Relaxed point defects in Ta3P4 (Imm2)

Each is one defect in a periodic cell, named by the atoms that it adds and removes. Nearby atoms may have rearranged, and its site needn't be the most stable one. Unless it was free, the lattice is the bulk crystal's, which may come from another functional.

One interstitial He atom (HeP8Ta6), relaxed in r2SCAN with the lattice free:
15
Lattice="-3.3245 3.31 0.2767 -4.1773 4.9381 -10.4083 5.0324 -13.1901 21.0721" pbc="T T T"
P -1.843 1.582 -3.004
P -2.183 1.634 -0.794
Ta -0.51 -0.071 0.118
P -2.02 -0.057 2.113
Ta -0.285 -1.719 2.912
P -0.131 -3.388 4.819
Ta -1.705 -1.724 5.848
P -2.162 -3.359 7.764
He 0.121 -4.193 8.003
P -1.474 -3.306 9.891
Ta 0.345 -4.939 10.809
P 2.153 -8.307 12.511
Ta 0.57 -6.65 13.594
P 0.72 -8.304 15.463
Ta 2.44 -9.974 16.249
